Relaxed crystal structures

Fe2Co13 (C2/m), relaxed in r2SCAN:
{"group": "C2/m", "cell": {"a": 11.923, "b": 3.974, "c": 7.306, "beta": 105.77}, "sites": [["Fe", "4i", 0.8659, 0, 0.2001], ["Co", "2a", 0, 0, 0], ["Co", "4i", 0.3335, 0, 0.0002], ["Co", "4i", 0.1994, 0, 0.2027], ["Co", "4i", 0.5354, 0, 0.201], ["Co", "4i", 0.0654, 0, 0.3976], ["Co", "4i", 0.4006, 0, 0.3992], ["Co", "4i", 0.7334, 0, 0.4002]]}
